Relaxed point defects in Ba2BiTaO6 (R-3)

Each is one defect in a periodic cell, named by the atoms that it adds and removes. Nearby atoms may have rearranged, and its site needn't be the most stable one. Unless it was free, the lattice is the bulk crystal's, which may come from another functional.

Bi in place of one Ta atom (Ba12Bi7O36Ta5, charge -1, atomic moments summing to 1 μB), loosely relaxed in r2SCAN:
60
Lattice="0 3.5183 9.8126 0 10.5547 0 -9.1407 5.2774 0" pbc="T T T"
Bi -3.076 5.248 0.034
Bi -6.078 10.542 0.031
Bi -0.02 10.554 0.034
O -5.036 4.576 1.189
Ba -6.119 7.042 1.19
Ba -0.014 6.999 1.214
O -7.948 9.822 1.218
O -1.838 9.882 1.248
Ba -3.085 12.309 1.209
O -1.577 3.967 1.308
O -2.716 7.155 1.348
O -8.814 7.151 1.405
O -4.589 9.227 1.368
O -5.821 12.422 1.368
O -7.763 14.559 1.373
Ta -6.132 14.078 2.444
Ta -9.138 8.794 2.454
Ta -3.006 8.788 2.462
O -0.324 5.16 3.503
O -1.376 8.307 3.533
O -3.319 10.444 3.538
O -4.549 13.64 3.538
O -6.422 5.158 3.556
O -7.559 8.344 3.599
O -1.191 2.49 3.688
Ba -3.021 5.271 3.714
O -4.104 7.735 3.716
Ba -6.055 10.559 3.7
O -7.3 12.985 3.658
Ba -9.124 15.867 3.698
Bi -6.063 7.063 4.875
Bi -9.117 12.314 4.868
Bi -3.061 12.323 4.875
Ba -0.013 3.518 6.134
Ba -3.058 8.781 6.139
O -1.723 11.122 6.117
Ba -6.068 14.079 6.116
O -7.773 17.015 6.098
O -4.62 5.828 6.249
O -1.829 6.313 6.195
O -5.761 8.931 6.22
O -7.626 11.043 6.194
O -4.873 11.621 6.172
O -8.778 14.028 6.176
O -2.783 14.219 6.241
Ta -6.088 10.548 7.345
Ta -3.05 5.282 7.372
Bi 0.001 10.554 7.358
O -1.514 4.789 8.525
O -3.377 6.899 8.498
O -7.308 9.516 8.523
O -4.518 10.002 8.469
O -6.354 12.166 8.476
O -0.361 12.355 8.543
O -4.266 14.765 8.547
Ba -6.081 7.05 8.577
O -1.365 9.368 8.622
Ba -9.123 12.308 8.587
Ba -3.069 12.308 8.599
O -7.417 15.262 8.602
